Relaxed structures from a DFT study of these cases:
- a single Ru adatom on bare β-Si3N4(0001)
- a 2-atom Ru cluster on bare β-Si3N4(0001)
- a 3-atom Ru cluster on bare β-Si3N4(0001)
- a 4-atom Ru cluster on bare β-Si3N4(0001)
- a 5-atom Ru cluster on bare β-Si3N4(0001)
- a 6-atom Ru cluster on bare β-Si3N4(0001)

They can include metastable forms and reference structures, such as a clean host or a free molecule. Learned potentials proposed many of the starting structures, and made any amorphous part.

A slab (H18N60Ru5Si45, net moment 4 μB), relaxed in r2SCAN+rVV10 with the first 60 atoms held:
128
Lattice="13.1581 0 0 -6.5791 11.3953 0 0 0 25.8" pbc="T T F"
H 10.907 0.976 2
H 6.859 1.36 2
H 1.971 1.461 2
H 4.328 4.775 2
H 0.28 5.159 2
H 8.55 5.26 2
H -2.251 8.573 2
H 6.859 8.957 2
H 1.971 9.058 2
H 4.547 1.866 2.36
H -0.658 2.726 2.36
H 9.269 3.005 2.36
H -2.032 5.664 2.36
H 5.922 6.525 2.36
H 2.69 6.803 2.36
H 4.547 9.463 2.36
H -0.657 10.323 2.36
H -3.889 10.601 2.36
N 8.772 0 3.197
Si 10.487 0.212 3.197
Si 7.731 1.379 3.197
Si 1.52 2.207 3.197
N -0.204 2.392 3.197
N 4.609 2.426 3.197
N 8.752 2.779 3.197
N 2.193 3.798 3.197
Si 3.908 4.011 3.197
Si 1.152 5.177 3.197
Si 8.099 6.006 3.197
N -1.97 6.225 3.197
N 6.376 6.19 3.197
N 2.173 6.577 3.197
N -4.386 7.597 3.197
Si -2.672 7.809 3.197
Si 7.731 8.975 3.197
Si 1.52 9.804 3.197
N -0.204 9.989 3.197
N 4.609 10.023 3.197
N -4.406 10.375 3.197
N 4.386 0 4.649
N 10.985 1.02 4.649
N 1.97 1.372 4.649
N 6.782 1.406 4.649
Si 5.059 1.591 4.649
Si -1.152 2.42 4.649
Si 9.251 3.586 4.649
N -2.193 3.798 4.649
N 4.406 4.818 4.649
N 0.203 5.205 4.649
N 8.549 5.171 4.649
Si -1.52 5.39 4.649
Si 5.427 6.218 4.649
Si 2.672 7.384 4.649
N 4.386 7.597 4.649
N -2.173 8.617 4.649
N 1.97 8.969 4.649
N 6.782 9.003 4.649
Si 5.059 9.188 4.649
Si -1.152 10.017 4.649
Si -3.908 11.183 4.649
Si 10.493 0.199 6.101
Si 7.73 1.401 6.087
Si 1.508 2.213 6.109
N -0.217 2.403 6.1
N 4.654 2.401 6.124
N 8.737 2.815 6.112
N 2.2 3.811 6.135
Si 3.941 3.97 6.112
Si 1.166 5.188 6.062
Si 8.086 6.02 6.056
N -1.927 6.236 6.107
N 6.369 6.17 6.091
N 2.145 6.617 6.114
N -4.378 7.6 6.13
Si -2.654 7.807 6.079
Si 7.747 9.004 6.095
Si 1.494 9.801 6.078
N -0.229 9.958 6.115
N 4.609 10.007 6.091
N -4.395 10.401 6.113
N 2.185 11.393 6.137
N 10.973 1.01 7.544
N 4.373 4.805 7.546
N 0.211 5.159 7.535
N 8.586 5.228 7.523
Si 5.399 6.159 7.542
N 6.787 8.941 7.511
Si 5.072 9.14 7.53
N 6.825 1.338 7.572
N 1.983 1.417 7.553
Si -1.188 2.438 7.56
Si 9.245 3.599 7.626
N -2.206 3.822 7.568
Si -1.528 5.405 7.624
Si 2.679 7.387 7.601
N 4.389 7.558 7.569
N -2.266 8.683 7.55
N 2.043 9.007 7.555
Si -1.145 10.042 7.649
Si -3.897 11.234 7.587
N 4.391 0.023 7.658
Si 5.075 1.641 7.705
Si 1.376 5.072 8.738
Si 7.996 1.454 8.805
Si 8.06 6.194 8.785
Si -2.753 7.636 8.78
Si 1.412 10.022 8.777
N -0.23 2.48 8.993
N 8.788 2.834 9.047
N -2.024 6.223 9.011
N 6.428 6.184 8.957
N 2.23 6.477 9.021
N 4.588 9.94 8.961
N -0.174 9.993 9.022
N -4.576 10.455 8.991
Si 10.69 0.19 9.081
Si 1.478 2.077 9.101
N 4.692 2.497 9.073
Si 4.029 4.001 9.108
Si 7.553 9.069 9.086
N 8.864 0.025 9.263
N 2.196 3.722 9.29
N -4.407 7.674 9.267
Ru 1.038 0.028 10.385
Ru 12.322 1.275 10.391
Ru 5.415 7.057 10.384
Ru 3.535 5.899 10.495
Ru 5.718 9.393 10.455

A slab (H18N60Ru5Si45, net moment 2 μB), relaxed in r2SCAN+rVV10 with the first 60 atoms held:
128
Lattice="13.1581 0 0 -6.5791 11.3953 0 0 0 25.8" pbc="T T F"
H 10.907 0.976 2
H 6.859 1.36 2
H 1.971 1.461 2
H 4.328 4.775 2
H 0.28 5.159 2
H 8.55 5.26 2
H -2.251 8.573 2
H 6.859 8.957 2
H 1.971 9.058 2
H 4.547 1.866 2.36
H -0.658 2.726 2.36
H 9.269 3.005 2.36
H -2.032 5.664 2.36
H 5.922 6.525 2.36
H 2.69 6.803 2.36
H 4.547 9.463 2.36
H -0.657 10.323 2.36
H -3.889 10.601 2.36
N 8.772 0 3.197
Si 10.487 0.212 3.197
Si 7.731 1.379 3.197
Si 1.52 2.207 3.197
N -0.204 2.392 3.197
N 4.609 2.426 3.197
N 8.752 2.779 3.197
N 2.193 3.798 3.197
Si 3.908 4.011 3.197
Si 1.152 5.177 3.197
Si 8.099 6.006 3.197
N -1.97 6.225 3.197
N 6.376 6.19 3.197
N 2.173 6.577 3.197
N -4.386 7.597 3.197
Si -2.672 7.809 3.197
Si 7.731 8.975 3.197
Si 1.52 9.804 3.197
N -0.204 9.989 3.197
N 4.609 10.023 3.197
N -4.406 10.375 3.197
N 4.386 0 4.649
N 10.985 1.02 4.649
N 1.97 1.372 4.649
N 6.782 1.406 4.649
Si 5.059 1.591 4.649
Si -1.152 2.42 4.649
Si 9.251 3.586 4.649
N -2.193 3.798 4.649
N 4.406 4.818 4.649
N 0.203 5.205 4.649
N 8.549 5.171 4.649
Si -1.52 5.39 4.649
Si 5.427 6.218 4.649
Si 2.672 7.384 4.649
N 4.386 7.597 4.649
N -2.173 8.617 4.649
N 1.97 8.969 4.649
N 6.782 9.003 4.649
Si 5.059 9.188 4.649
Si -1.152 10.017 4.649
Si -3.908 11.183 4.649
N 8.78 0.001 6.115
Si 10.506 0.181 6.077
Si 7.747 1.395 6.071
Si 1.473 2.219 6.069
N -0.244 2.344 6.119
N 4.65 2.431 6.108
N 8.719 2.82 6.106
N 2.189 3.797 6.127
Si 3.912 4.004 6.08
Si 1.16 5.212 6.109
Si 8.075 6.003 6.075
N -1.967 6.192 6.097
N 6.351 6.158 6.112
N 2.191 6.605 6.112
N 8.763 7.603 6.122
Si -2.659 7.767 6.087
Si 7.747 9 6.079
Si 1.507 9.805 6.106
N -0.218 9.995 6.089
N 4.673 10.013 6.124
N -4.421 10.426 6.117
N 6.801 1.308 7.545
N 0.217 5.181 7.542
N 8.631 5.238 7.539
N -2.191 8.585 7.514
Si -1.19 9.984 7.521
N 4.373 0.028 7.596
N 10.887 0.997 7.562
N 1.969 1.45 7.564
Si 5.093 1.632 7.619
Si -1.196 2.371 7.643
Si 9.232 3.592 7.632
N 10.947 3.755 7.567
N 4.327 4.839 7.564
Si -1.515 5.323 7.566
Si 5.433 6.211 7.645
Si 2.705 7.438 7.588
N 4.425 7.616 7.59
N 1.948 9.013 7.564
N 6.879 9.028 7.601
Si -3.937 11.26 7.582
Si 5.115 9.199 7.665
Si 7.976 1.398 8.779
Si 1.294 2.439 8.8
Si 3.772 3.795 8.786
Si 7.993 6.208 8.775
Si -5.103 9.031 8.826
Si 3.818 11.335 8.808
N 4.553 2.394 9.022
N 8.74 2.787 9.021
N -1.987 6.138 8.986
N 6.405 6.234 9.015
N 2.2 6.63 9.006
N -0.306 10.059 9.011
N -0.284 2.366 9.054
Si 1.045 5.365 9.093
Si -2.459 7.777 9.069
Si 1.409 9.673 9.124
N 4.652 9.991 9.066
N -4.233 10.416 9.075
N 2.129 3.862 9.267
N -4.285 7.61 9.267
N 2.16 11.34 9.275
Ru -2.243 10.699 9.884
Ru -0.677 6.162 10.518
Ru 1.453 7.756 10.509
Ru -0.979 8.809 10.525
Ru -0.027 7.556 12.317

A slab (H18N60Ru5Si45, net moment 4 μB), relaxed in r2SCAN+rVV10 with the first 60 atoms held:
128
Lattice="13.1581 0 0 -6.5791 11.3953 0 0 0 25.8" pbc="T T F"
H 10.907 0.976 2
H 6.859 1.36 2
H 1.971 1.461 2
H 4.328 4.775 2
H 0.28 5.159 2
H 8.55 5.26 2
H -2.251 8.573 2
H 6.859 8.957 2
H 1.971 9.058 2
H 4.547 1.866 2.36
H -0.658 2.726 2.36
H 9.269 3.005 2.36
H -2.032 5.664 2.36
H 5.922 6.525 2.36
H 2.69 6.803 2.36
H 4.547 9.463 2.36
H -0.657 10.323 2.36
H -3.889 10.601 2.36
N 8.772 0 3.197
Si 10.487 0.212 3.197
Si 7.731 1.379 3.197
Si 1.52 2.207 3.197
N -0.204 2.392 3.197
N 4.609 2.426 3.197
N 8.752 2.779 3.197
N 2.193 3.798 3.197
Si 3.908 4.011 3.197
Si 1.152 5.177 3.197
Si 8.099 6.006 3.197
N -1.97 6.225 3.197
N 6.376 6.19 3.197
N 2.173 6.577 3.197
N -4.386 7.597 3.197
Si -2.672 7.809 3.197
Si 7.731 8.975 3.197
Si 1.52 9.804 3.197
N -0.204 9.989 3.197
N 4.609 10.023 3.197
N -4.406 10.375 3.197
N 4.386 0 4.649
N 10.985 1.02 4.649
N 1.97 1.372 4.649
N 6.782 1.406 4.649
Si 5.059 1.591 4.649
Si -1.152 2.42 4.649
Si 9.251 3.586 4.649
N -2.193 3.798 4.649
N 4.406 4.818 4.649
N 0.203 5.205 4.649
N 8.549 5.171 4.649
Si -1.52 5.39 4.649
Si 5.427 6.218 4.649
Si 2.672 7.384 4.649
N 4.386 7.597 4.649
N -2.173 8.617 4.649
N 1.97 8.969 4.649
N 6.782 9.003 4.649
Si 5.059 9.188 4.649
Si -1.152 10.017 4.649
Si -3.908 11.183 4.649
N 8.764 0.02 6.129
Si 10.5 0.2 6.106
Si 7.744 1.42 6.081
Si 1.494 2.2 6.105
N -0.223 2.392 6.111
N 4.66 2.411 6.13
N 8.742 2.83 6.121
N 2.201 3.795 6.117
Si 3.92 3.976 6.064
Si 1.161 5.189 6.071
Si 8.071 6.003 6.076
N 6.348 6.149 6.112
N -1.933 6.222 6.108
N 2.144 6.614 6.109
N 8.774 7.588 6.125
Si -2.66 7.791 6.076
Si 7.742 8.986 6.095
Si 1.5 9.818 6.069
N -0.228 9.955 6.113
N 4.611 10.007 6.096
N -4.398 10.388 6.092
N 1.988 1.397 7.541
N 4.362 4.791 7.542
N 0.212 5.117 7.538
N 6.777 8.931 7.516
N 2.066 9.057 7.531
Si 5.056 9.117 7.536
N 10.971 1.004 7.554
N 6.831 1.372 7.582
Si 5.1 1.571 7.636
Si -1.175 2.415 7.593
Si 9.251 3.62 7.649
N -2.188 3.806 7.607
N 8.576 5.232 7.557
Si -1.514 5.399 7.634
Si 5.41 6.191 7.626
Si 2.646 7.41 7.624
N 4.363 7.552 7.56
N -2.269 8.649 7.552
Si -1.14 9.989 7.646
Si -3.884 11.204 7.551
N -2.169 11.393 7.626
Si 8.034 1.443 8.802
Si 3.793 3.813 8.779
Si 1.362 5.277 8.764
Si 7.9 6.164 8.806
Si -2.794 7.588 8.774
Si 1.414 10.011 8.776
N -4.408 10.308 8.907
N -0.208 2.312 9.043
N -1.98 6.225 9.02
N 6.31 6.187 9.048
N 2.148 6.648 9.033
N 4.594 9.927 8.98
N -0.175 10.009 9.021
Si 10.697 0.19 9.09
Si 1.529 2.085 9.112
N 4.553 2.385 9.072
N 8.784 2.836 9.059
Si 7.61 9.031 9.05
N 2.15 3.832 9.2
N 8.866 0.014 9.271
N 8.713 7.603 9.267
Ru -5.29 11.206 10.408
Ru 12.503 1.036 10.471
Ru 3.252 1.397 10.541
Ru 5.832 9.794 10.468
Ru 1.623 1.416 12.175

A slab (H18N60Ru5Si45, net moment 4 μB), relaxed in PBEsol with the first 60 atoms held:
128
Lattice="13.1581 0 0 -6.5791 11.3953 0 0 0 25.8" pbc="T T F"
H 10.907 0.976 2
H 6.859 1.36 2
H 1.971 1.461 2
H 4.328 4.775 2
H 0.28 5.159 2
H 8.55 5.26 2
H -2.251 8.573 2
H 6.859 8.957 2
H 1.971 9.058 2
H 4.547 1.866 2.36
H -0.658 2.726 2.36
H 9.269 3.005 2.36
H -2.032 5.664 2.36
H 5.922 6.525 2.36
H 2.69 6.803 2.36
H 4.547 9.463 2.36
H -0.657 10.323 2.36
H -3.889 10.601 2.36
N 8.772 0 3.197
Si 10.487 0.212 3.197
Si 7.731 1.379 3.197
Si 1.52 2.207 3.197
N -0.204 2.392 3.197
N 4.609 2.426 3.197
N 8.752 2.779 3.197
N 2.193 3.798 3.197
Si 3.908 4.011 3.197
Si 1.152 5.177 3.197
Si 8.099 6.006 3.197
N -1.97 6.225 3.197
N 6.376 6.19 3.197
N 2.173 6.577 3.197
N -4.386 7.597 3.197
Si -2.672 7.809 3.197
Si 7.731 8.975 3.197
Si 1.52 9.804 3.197
N -0.204 9.989 3.197
N 4.609 10.023 3.197
N -4.406 10.375 3.197
N 4.386 0 4.649
N 10.985 1.02 4.649
N 1.97 1.372 4.649
N 6.782 1.406 4.649
Si 5.059 1.591 4.649
Si -1.152 2.42 4.649
Si 9.251 3.586 4.649
N -2.193 3.798 4.649
N 4.406 4.818 4.649
N 0.203 5.205 4.649
N 8.549 5.171 4.649
Si -1.52 5.39 4.649
Si 5.427 6.218 4.649
Si 2.672 7.384 4.649
N 4.386 7.597 4.649
N -2.173 8.617 4.649
N 1.97 8.969 4.649
N 6.782 9.003 4.649
Si 5.059 9.188 4.649
Si -1.152 10.017 4.649
Si -3.908 11.183 4.649
Si 10.492 0.206 6.109
Si 7.725 1.398 6.096
Si 1.514 2.21 6.118
N -0.214 2.403 6.107
N 4.653 2.401 6.13
N 8.738 2.812 6.117
Si 3.942 3.975 6.12
Si 1.159 5.186 6.072
Si 8.089 6.016 6.067
N -1.927 6.237 6.113
N 6.369 6.17 6.098
N 2.142 6.615 6.119
N -4.376 7.598 6.145
Si -2.653 7.812 6.087
Si 7.744 9 6.101
Si 1.498 9.796 6.086
N -0.227 9.957 6.12
N 4.606 10.01 6.095
N -4.394 10.397 6.116
N 2.201 3.812 6.153
N 2.184 11.392 6.152
N 0.202 5.159 7.55
N 8.585 5.217 7.534
N 6.781 8.94 7.518
Si 5.065 9.145 7.538
N 10.97 1.016 7.556
N 6.817 1.333 7.581
N 1.99 1.411 7.566
Si -1.177 2.437 7.577
Si 9.244 3.586 7.639
N -2.205 3.819 7.583
N 4.375 4.808 7.561
Si -1.541 5.409 7.636
Si 5.409 6.163 7.561
Si 2.679 7.373 7.61
N 4.389 7.558 7.577
N -2.264 8.696 7.557
N 2.051 9 7.565
Si -3.892 11.224 7.593
N 4.395 0.026 7.669
Si 5.067 1.649 7.718
Si -1.132 10.05 7.659
Si 1.384 5.046 8.746
Si 7.991 1.45 8.82
Si 8.085 6.187 8.817
Si -2.765 7.649 8.788
Si 1.417 10.028 8.784
N -0.222 2.473 9.024
N -2.059 6.216 9.031
N 6.437 6.192 8.987
N 2.238 6.464 9.042
N 4.579 9.946 8.978
N -0.175 9.997 9.048
N -4.577 10.453 9.005
Si 10.686 0.211 9.107
Si 1.496 2.049 9.134
N 4.695 2.494 9.103
N 8.794 2.831 9.075
Si 4.03 4.008 9.13
Si 7.536 9.066 9.101
N 8.866 0.026 9.296
N 2.207 3.703 9.328
N -4.414 7.691 9.3
Ru 12.334 1.26 10.401
Ru 5.401 7.074 10.366
Ru 5.7 9.403 10.449
Ru -5.57 11.382 10.384
Ru 3.535 5.915 10.493

A slab (H18N60Ru5Si45, net moment 4 μB), relaxed in rev-vdW-DF2 with the first 60 atoms held:
128
Lattice="13.1581 0 0 -6.5791 11.3953 0 0 0 25.8" pbc="T T F"
H 10.907 0.976 2
H 6.859 1.36 2
H 1.971 1.461 2
H 4.328 4.775 2
H 0.28 5.159 2
H 8.55 5.26 2
H -2.251 8.573 2
H 6.859 8.957 2
H 1.971 9.058 2
H 4.547 1.866 2.36
H -0.658 2.726 2.36
H 9.269 3.005 2.36
H -2.032 5.664 2.36
H 5.922 6.525 2.36
H 2.69 6.803 2.36
H 4.547 9.463 2.36
H -0.657 10.323 2.36
H -3.889 10.601 2.36
N 8.772 0 3.197
Si 10.487 0.212 3.197
Si 7.731 1.379 3.197
Si 1.52 2.207 3.197
N -0.204 2.392 3.197
N 4.609 2.426 3.197
N 8.752 2.779 3.197
N 2.193 3.798 3.197
Si 3.908 4.011 3.197
Si 1.152 5.177 3.197
Si 8.099 6.006 3.197
N -1.97 6.225 3.197
N 6.376 6.19 3.197
N 2.173 6.577 3.197
N -4.386 7.597 3.197
Si -2.672 7.809 3.197
Si 7.731 8.975 3.197
Si 1.52 9.804 3.197
N -0.204 9.989 3.197
N 4.609 10.023 3.197
N -4.406 10.375 3.197
N 4.386 0 4.649
N 10.985 1.02 4.649
N 1.97 1.372 4.649
N 6.782 1.406 4.649
Si 5.059 1.591 4.649
Si -1.152 2.42 4.649
Si 9.251 3.586 4.649
N -2.193 3.798 4.649
N 4.406 4.818 4.649
N 0.203 5.205 4.649
N 8.549 5.171 4.649
Si -1.52 5.39 4.649
Si 5.427 6.218 4.649
Si 2.672 7.384 4.649
N 4.386 7.597 4.649
N -2.173 8.617 4.649
N 1.97 8.969 4.649
N 6.782 9.003 4.649
Si 5.059 9.188 4.649
Si -1.152 10.017 4.649
Si -3.908 11.183 4.649
Si 10.495 0.205 6.116
Si 7.725 1.399 6.101
Si 1.512 2.208 6.123
N -0.217 2.401 6.112
N 4.654 2.401 6.136
N 8.738 2.814 6.123
Si 3.944 3.976 6.126
Si 1.161 5.187 6.077
Si 8.088 6.015 6.073
N -1.927 6.235 6.119
N 6.367 6.169 6.104
N 2.145 6.617 6.126
N -4.378 7.599 6.143
Si -2.654 7.811 6.092
Si 7.741 9.002 6.108
Si 1.498 9.796 6.093
N -0.229 9.956 6.127
N 4.61 10.008 6.102
N -4.396 10.4 6.123
N 2.201 3.81 6.15
N 2.186 11.393 6.153
N 8.583 5.222 7.547
N 6.786 8.944 7.536
N 10.973 1.008 7.572
N 6.82 1.336 7.593
N 1.984 1.413 7.578
Si -1.179 2.434 7.586
Si 9.241 3.591 7.648
N 10.952 3.818 7.589
N 4.376 4.805 7.574
N 0.207 5.16 7.558
Si -1.534 5.408 7.645
Si 5.408 6.162 7.569
Si 2.677 7.378 7.623
N 4.389 7.559 7.588
N -2.265 8.685 7.57
N 2.044 9.004 7.579
Si 5.067 9.148 7.552
Si -3.897 11.225 7.606
N 4.393 0.023 7.675
Si 5.071 1.645 7.726
Si -1.138 10.042 7.67
Si 1.36 5.066 8.785
Si -2.747 7.648 8.824
Si 1.413 10.01 8.822
Si 7.976 1.455 8.854
Si 8.083 6.165 8.853
N -0.226 2.475 9.036
N 6.431 6.195 9.001
N 4.586 9.941 9.001
N -4.569 10.457 9.031
Si 10.685 0.204 9.129
Si 1.493 2.061 9.146
N 4.694 2.487 9.117
N 8.794 2.833 9.089
Si 4.034 4.005 9.149
N -2.039 6.211 9.051
N 2.232 6.476 9.064
Si 7.547 9.066 9.121
N -0.184 9.992 9.067
N 8.857 0.024 9.312
N 2.202 3.715 9.331
N -4.407 7.678 9.312
Ru 1.041 0.015 10.434
Ru 12.324 1.277 10.445
Ru 5.424 7.057 10.436
Ru 3.535 5.905 10.541
Ru 5.713 9.4 10.498

A slab (H18N60Ru5Si45, net moment 4 μB), relaxed in PBEsol with the first 60 atoms held:
128
Lattice="13.1581 0 0 -6.5791 11.3953 0 0 0 25.8" pbc="T T F"
H 10.907 0.976 2
H 6.859 1.36 2
H 1.971 1.461 2
H 4.328 4.775 2
H 0.28 5.159 2
H 8.55 5.26 2
H -2.251 8.573 2
H 6.859 8.957 2
H 1.971 9.058 2
H 4.547 1.866 2.36
H -0.658 2.726 2.36
H 9.269 3.005 2.36
H -2.032 5.664 2.36
H 5.922 6.525 2.36
H 2.69 6.803 2.36
H 4.547 9.463 2.36
H -0.657 10.323 2.36
H -3.889 10.601 2.36
N 8.772 0 3.197
Si 10.487 0.212 3.197
Si 7.731 1.379 3.197
Si 1.52 2.207 3.197
N -0.204 2.392 3.197
N 4.609 2.426 3.197
N 8.752 2.779 3.197
N 2.193 3.798 3.197
Si 3.908 4.011 3.197
Si 1.152 5.177 3.197
Si 8.099 6.006 3.197
N -1.97 6.225 3.197
N 6.376 6.19 3.197
N 2.173 6.577 3.197
N -4.386 7.597 3.197
Si -2.672 7.809 3.197
Si 7.731 8.975 3.197
Si 1.52 9.804 3.197
N -0.204 9.989 3.197
N 4.609 10.023 3.197
N -4.406 10.375 3.197
N 4.386 0 4.649
N 10.985 1.02 4.649
N 1.97 1.372 4.649
N 6.782 1.406 4.649
Si 5.059 1.591 4.649
Si -1.152 2.42 4.649
Si 9.251 3.586 4.649
N -2.193 3.798 4.649
N 4.406 4.818 4.649
N 0.203 5.205 4.649
N 8.549 5.171 4.649
Si -1.52 5.39 4.649
Si 5.427 6.218 4.649
Si 2.672 7.384 4.649
N 4.386 7.597 4.649
N -2.173 8.617 4.649
N 1.97 8.969 4.649
N 6.782 9.003 4.649
Si 5.059 9.188 4.649
Si -1.152 10.017 4.649
Si -3.908 11.183 4.649
N 8.763 0.021 6.145
Si 10.501 0.206 6.117
Si 7.74 1.42 6.09
Si 1.497 2.195 6.113
N -0.222 2.392 6.114
N 4.662 2.412 6.136
N 8.74 2.83 6.128
N 2.201 3.794 6.132
Si 3.92 3.981 6.074
Si 1.156 5.186 6.078
Si 8.075 6 6.085
N 6.348 6.145 6.118
N -1.935 6.223 6.113
N 2.143 6.612 6.114
N 8.775 7.588 6.14
Si -2.658 7.797 6.084
Si 7.737 8.984 6.104
Si 1.506 9.816 6.077
N -0.225 9.955 6.118
N 4.609 10.009 6.101
N -4.396 10.386 6.096
N 0.2 5.108 7.544
N 6.77 8.927 7.527
N 2.081 9.054 7.539
Si 5.047 9.121 7.548
N 10.969 1.01 7.569
N 1.996 1.393 7.553
N 6.827 1.375 7.595
Si 5.095 1.576 7.645
Si -1.169 2.418 7.601
N -2.19 3.807 7.618
N 4.367 4.791 7.558
N 8.58 5.227 7.567
Si -1.528 5.406 7.643
Si 5.419 6.194 7.639
Si 2.645 7.399 7.633
N 4.362 7.548 7.568
N -2.267 8.659 7.561
Si -3.88 11.194 7.562
N -2.163 11.393 7.643
Si 9.25 3.609 7.661
Si -1.125 9.991 7.658
Si 8.045 1.436 8.813
Si 3.776 3.817 8.798
Si 1.355 5.274 8.771
Si 7.905 6.164 8.821
Si -2.805 7.592 8.782
Si 1.429 10.016 8.787
N -4.391 10.283 8.921
N -1.99 6.223 9.043
N 4.599 9.926 9.007
N -0.167 10.019 9.045
Si 10.712 0.204 9.123
Si 1.545 2.069 9.139
N -0.205 2.301 9.057
N 4.544 2.38 9.1
N 8.789 2.839 9.088
N 6.308 6.199 9.076
N 2.156 6.644 9.058
Si 7.586 9.022 9.077
N 2.133 3.826 9.231
N 8.881 0.013 9.308
N 8.707 7.605 9.304
Ru -5.261 11.184 10.4
Ru 12.549 1.024 10.475
Ru 3.305 1.354 10.5
Ru 5.837 9.836 10.484
Ru 1.613 1.51 12.04

A slab (H18N60Ru5Si45, net moment 4 μB), relaxed in rev-vdW-DF2 with the first 60 atoms held:
128
Lattice="13.1581 0 0 -6.5791 11.3953 0 0 0 25.8" pbc="T T F"
H 10.907 0.976 2
H 6.859 1.36 2
H 1.971 1.461 2
H 4.328 4.775 2
H 0.28 5.159 2
H 8.55 5.26 2
H -2.251 8.573 2
H 6.859 8.957 2
H 1.971 9.058 2
H 4.547 1.866 2.36
H -0.658 2.726 2.36
H 9.269 3.005 2.36
H -2.032 5.664 2.36
H 5.922 6.525 2.36
H 2.69 6.803 2.36
H 4.547 9.463 2.36
H -0.657 10.323 2.36
H -3.889 10.601 2.36
N 8.772 0 3.197
Si 10.487 0.212 3.197
Si 7.731 1.379 3.197
Si 1.52 2.207 3.197
N -0.204 2.392 3.197
N 4.609 2.426 3.197
N 8.752 2.779 3.197
N 2.193 3.798 3.197
Si 3.908 4.011 3.197
Si 1.152 5.177 3.197
Si 8.099 6.006 3.197
N -1.97 6.225 3.197
N 6.376 6.19 3.197
N 2.173 6.577 3.197
N -4.386 7.597 3.197
Si -2.672 7.809 3.197
Si 7.731 8.975 3.197
Si 1.52 9.804 3.197
N -0.204 9.989 3.197
N 4.609 10.023 3.197
N -4.406 10.375 3.197
N 4.386 0 4.649
N 10.985 1.02 4.649
N 1.97 1.372 4.649
N 6.782 1.406 4.649
Si 5.059 1.591 4.649
Si -1.152 2.42 4.649
Si 9.251 3.586 4.649
N -2.193 3.798 4.649
N 4.406 4.818 4.649
N 0.203 5.205 4.649
N 8.549 5.171 4.649
Si -1.52 5.39 4.649
Si 5.427 6.218 4.649
Si 2.672 7.384 4.649
N 4.386 7.597 4.649
N -2.173 8.617 4.649
N 1.97 8.969 4.649
N 6.782 9.003 4.649
Si 5.059 9.188 4.649
Si -1.152 10.017 4.649
Si -3.908 11.183 4.649
N 8.765 0.022 6.143
Si 10.503 0.207 6.122
Si 7.74 1.422 6.096
Si 1.498 2.194 6.12
N -0.223 2.389 6.123
N 4.661 2.41 6.141
N 8.743 2.832 6.134
N 2.201 3.794 6.132
Si 3.922 3.981 6.08
Si 1.157 5.187 6.085
Si 8.074 5.999 6.09
N 6.347 6.148 6.123
N -1.933 6.221 6.12
N 2.142 6.615 6.121
N 8.772 7.589 6.139
Si -2.66 7.796 6.089
Si 7.735 8.986 6.109
Si 1.504 9.816 6.083
N -0.228 9.954 6.125
N 4.612 10.008 6.106
N -4.398 10.389 6.104
N 6.775 8.934 7.541
N 10.97 1.005 7.583
N 1.994 1.396 7.567
N 6.828 1.374 7.604
Si -1.166 2.413 7.617
N -2.187 3.805 7.629
N 4.365 4.793 7.565
N 0.208 5.115 7.559
N 8.578 5.23 7.579
Si 5.417 6.194 7.646
Si 2.643 7.406 7.644
N 4.363 7.553 7.576
N -2.27 8.651 7.572
N 2.068 9.058 7.552
Si 5.05 9.127 7.561
Si -3.886 11.194 7.575
N -2.167 11.392 7.649
Si 5.095 1.576 7.655
Si 9.249 3.613 7.671
Si -1.52 5.405 7.655
Si -1.133 9.987 7.668
Si 8.021 1.444 8.848
Si 3.798 3.831 8.829
Si 1.347 5.282 8.807
Si -2.789 7.597 8.818
Si 1.42 9.999 8.822
Si 7.907 6.15 8.853
N -4.406 10.304 8.95
N 4.591 9.927 9.024
Si 10.698 0.202 9.138
N -0.205 2.297 9.085
N 4.553 2.385 9.111
N 8.79 2.84 9.103
N -1.979 6.22 9.062
N 6.305 6.198 9.09
N 2.156 6.653 9.075
Si 7.592 9.025 9.093
N -0.181 10.009 9.064
Si 1.546 2.075 9.153
N 2.144 3.833 9.244
N 8.864 0.014 9.32
N 8.712 7.603 9.316
Ru 12.503 1.03 10.521
Ru 5.83 9.792 10.521
Ru -5.285 11.196 10.458
Ru 3.293 1.37 10.569
Ru 1.631 1.458 12.175
